Relaxed crystal structures

AcAlO3 (Pm-3m), relaxed in rev-vdW-DF2:
{"group": "Pm-3m", "cell": {"a": 3.867}, "sites": [["Al", "1a", 0, 0, 0], ["Ac", "1b", 0.5, 0.5, 0.5], ["O", "3d", 0.5, 0, 0]]}

YInSe3 (Cmc21), relaxed in rev-vdW-DF2:
{"group": "Cmc2_1", "cell": {"a": 4.167, "b": 20.729, "c": 6.793}, "sites": [["Y", "4a", 0, 0.1667, 0], ["In", "4a", 0, 0.3892, 0.0669], ["Se", "4a", 0, 0.0566, 0.7364], ["Se", "4a", 0, 0.2754, 0.2603], ["Se", "4a", 0, 0.4002, 0.6913]]}

YAlSe3 (Pm), relaxed in rev-vdW-DF2:
{"group": "Pm", "cell": {"a": 7.243, "b": 3.893, "c": 10.195, "beta": 105.36}, "sites": [["Y", "1a", 0, 0, 0], ["Y", "1a", 0.0062, 0, 0.3767], ["Al", "1b", 0.2181, 0.5, 0.6518], ["Al", "1b", 0.5725, 0.5, 0.0156], ["Se", "1a", 0.3705, 0, 0.5813], ["Se", "1a", 0.6398, 0, 0.1631], ["Se", "1b", 0.1326, 0.5, 0.2143], ["Se", "1b", 0.2347, 0.5, 0.8944], ["Se", "1b", 0.744, 0.5, 0.8506], ["Se", "1b", 0.8835, 0.5, 0.532]]}

YAlSe3 (Cmc21), relaxed in rev-vdW-DF2:
{"group": "Cmc2_1", "cell": {"a": 4, "b": 20.793, "c": 6.609}, "sites": [["Y", "4a", 0, 0.1651, 0], ["Al", "4a", 0, 0.3886, 0.0705], ["Se", "4a", 0, 0.0599, 0.7136], ["Se", "4a", 0, 0.2823, 0.2312], ["Se", "4a", 0, 0.3986, 0.7138]]}

YGaSe3 (Cmc21), relaxed in rev-vdW-DF2:
{"group": "Cmc2_1", "cell": {"a": 4.008, "b": 20.813, "c": 6.598}, "sites": [["Y", "4a", 0, 0.1656, 0], ["Ga", "4a", 0, 0.3892, 0.0712], ["Se", "4a", 0, 0.0582, 0.7201], ["Se", "4a", 0, 0.281, 0.2357], ["Se", "4a", 0, 0.4001, 0.7102]]}
